Relaxed surfaces of TiZr4C5 (R-3m)

Miller indices refer to the conventional cell with roughly a = 3.3 Å, c = 40.2 Å. A slab's termination, or an adsorbate's site, needn't be the most stable one. Unless it was free, the lattice is the bulk crystal's, which may come from another functional.

A (1 0 -1 10) slab (20 C, 4 Ti and 16 Zr atoms), relaxed in r2SCAN:
40
Lattice="3.2856 0 0 0 16.3931 0 0 0 22.1063" pbc="T T F"
C 0 3.254 7.511
C 0 6.613 7.544
C 0 16.292 7.544
Zr 1.643 1.571 7.57
Zr 1.643 4.936 7.582
Zr 1.643 8.297 7.635
C 0 9.971 7.654
C 0 12.987 7.738
Zr 1.643 14.622 7.679
Ti 1.643 11.502 7.857
C 1.643 1.578 9.825
C 1.643 4.911 9.846
Zr 0 3.246 9.852
Zr 0 6.573 9.895
C 1.643 8.233 9.898
C 1.643 11.562 9.926
C 1.643 14.642 9.932
Zr 0 16.3 9.882
Zr 0 9.889 9.955
Ti 0 13.113 9.96
Ti 1.643 14.735 12.147
Zr 1.643 1.565 12.152
C 0 3.221 12.208
Zr 1.643 4.881 12.212
Zr 1.643 11.548 12.224
C 0 13.206 12.174
C 0 16.286 12.181
C 0 6.544 12.26
Zr 1.643 8.208 12.254
C 0 9.876 12.281
Ti 0 16.345 14.249
Zr 0 13.226 14.427
C 1.643 14.861 14.368
C 1.643 1.483 14.452
Zr 0 3.158 14.471
Zr 0 6.518 14.524
Zr 0 9.883 14.536
C 1.643 4.841 14.563
C 1.643 8.2 14.595
C 1.643 11.556 14.562

A (1 0 -1 10) slab with F added as an adsorbate (40 C, 1 F, 8 Ti and 32 Zr atoms), relaxed in r2SCAN with the first 40 atoms held:
81
Lattice="6.5711 0 0 0 16.3931 0 0 0 22.1063" pbc="T T F"
Zr 1.643 1.571 6.32
Zr 4.928 1.571 6.32
C 0 3.254 6.261
C 3.286 3.254 6.261
Zr 1.643 4.936 6.332
Zr 4.928 4.936 6.332
C 0 6.613 6.294
C 3.286 6.613 6.294
C 0 16.292 6.294
C 3.286 16.292 6.294
Zr 1.643 8.297 6.385
Zr 4.928 8.297 6.385
C 0 9.971 6.404
C 3.286 9.971 6.404
Zr 1.643 14.622 6.429
Zr 4.928 14.622 6.429
C 0 12.987 6.488
C 3.286 12.987 6.488
Ti 1.643 11.502 6.607
Ti 4.928 11.502 6.607
C 1.643 1.578 8.575
C 4.928 1.578 8.575
Zr 0 3.246 8.602
Zr 3.286 3.246 8.602
C 1.643 4.911 8.596
C 4.928 4.911 8.596
Zr 0 6.573 8.645
Zr 3.286 6.573 8.645
C 1.643 8.233 8.648
C 4.928 8.233 8.648
Zr 0 16.3 8.632
Zr 3.286 16.3 8.632
Zr 0 9.889 8.705
Zr 3.286 9.889 8.705
C 1.643 11.562 8.676
C 4.928 11.562 8.676
Ti 0 13.113 8.71
Ti 3.286 13.113 8.71
C 1.643 14.642 8.682
C 4.928 14.642 8.682
Zr 1.644 1.574 10.902
Zr 4.927 1.574 10.902
C 3.286 3.219 10.95
C 0 6.546 10.943
C 0 13.205 10.922
C 3.286 13.205 10.925
Ti 1.643 14.735 10.898
Ti 4.929 14.735 10.898
C 0 16.286 10.93
C 3.286 16.287 10.932
C 0 3.227 10.966
Zr 1.627 4.901 10.983
Zr 4.944 4.901 10.983
C 3.286 6.545 11.026
Zr 1.627 8.188 11.024
Zr 4.944 8.188 11.024
C 0 9.871 11.039
C 3.286 9.88 11.023
Zr 1.644 11.54 10.976
Zr 4.927 11.54 10.976
Ti 0 16.348 13
Ti 3.286 16.35 13.001
C 1.644 14.859 13.108
C 4.927 14.859 13.108
C 1.638 1.473 13.193
C 4.933 1.473 13.193
Zr 0 3.155 13.232
Zr 3.286 3.174 13.223
Zr 0 13.225 13.18
Zr 3.286 13.223 13.181
C 1.662 4.817 13.296
C 4.909 4.817 13.296
Zr 3.286 6.519 13.293
C 1.663 8.225 13.33
C 4.908 8.225 13.33
Zr 0 9.886 13.297
Zr 3.286 9.869 13.288
C 1.638 11.564 13.303
C 4.933 11.564 13.303
Zr 0 6.516 13.58
F 0 6.504 15.529

A (1 0 -1 10) slab with F added as an adsorbate (40 C, 1 F, 8 Ti and 32 Zr atoms), relaxed in r2SCAN with the first 40 atoms held:
81
Lattice="6.5711 0 0 0 16.3931 0 0 0 22.1063" pbc="T T F"
Zr 1.643 1.571 6.32
Zr 4.928 1.571 6.32
C 0 3.254 6.261
C 3.286 3.254 6.261
Zr 1.643 4.936 6.332
Zr 4.928 4.936 6.332
C 0 6.613 6.294
C 3.286 6.613 6.294
C 0 16.292 6.294
C 3.286 16.292 6.294
Zr 1.643 8.297 6.385
Zr 4.928 8.297 6.385
C 0 9.971 6.404
C 3.286 9.971 6.404
Zr 1.643 14.622 6.429
Zr 4.928 14.622 6.429
C 0 12.987 6.488
C 3.286 12.987 6.488
Ti 1.643 11.502 6.607
Ti 4.928 11.502 6.607
C 1.643 1.578 8.575
C 4.928 1.578 8.575
Zr 0 3.246 8.602
Zr 3.286 3.246 8.602
C 1.643 4.911 8.596
C 4.928 4.911 8.596
Zr 0 6.573 8.645
Zr 3.286 6.573 8.645
C 1.643 8.233 8.648
C 4.928 8.233 8.648
Zr 0 16.3 8.632
Zr 3.286 16.3 8.632
Zr 0 9.889 8.705
Zr 3.286 9.889 8.705
C 1.643 11.562 8.676
C 4.928 11.562 8.676
Ti 0 13.113 8.71
Ti 3.286 13.113 8.71
C 1.643 14.642 8.682
C 4.928 14.642 8.682
Zr 1.643 1.565 10.897
Zr 4.928 1.566 10.898
Zr 4.928 4.877 10.95
C 0.011 13.209 10.913
C 3.274 13.209 10.913
Ti 1.643 14.722 10.891
Ti 4.928 14.74 10.883
C 3.289 16.289 10.926
C 6.567 16.289 10.926
C 3.287 3.219 10.954
C 6.57 3.219 10.954
Zr 1.643 4.888 10.958
C 0.01 6.538 11
C 3.276 6.538 11
Zr 1.643 8.227 11.033
Zr 4.928 8.221 11.023
Zr 1.643 11.524 11
Zr 4.928 11.528 10.989
C 0.001 9.875 11.051
C 3.285 9.875 11.051
Ti 3.287 16.347 12.996
Ti 6.57 16.347 12.996
C 1.643 14.891 13.093
C 4.928 14.879 13.105
C 1.643 1.482 13.197
C 4.928 1.483 13.19
Zr 0 3.158 13.22
Zr 3.286 3.158 13.22
C 4.928 8.038 13.24
C 4.928 11.712 13.202
Zr 3.29 13.234 13.166
Zr 6.566 13.234 13.166
C 1.643 4.805 13.298
C 4.928 4.82 13.3
Zr 3.291 6.509 13.265
Zr 6.565 6.509 13.265
C 1.643 11.527 13.338
C 1.643 8.228 13.37
Zr 3.326 9.883 13.432
Zr 6.531 9.883 13.432
F 4.928 9.896 14.992
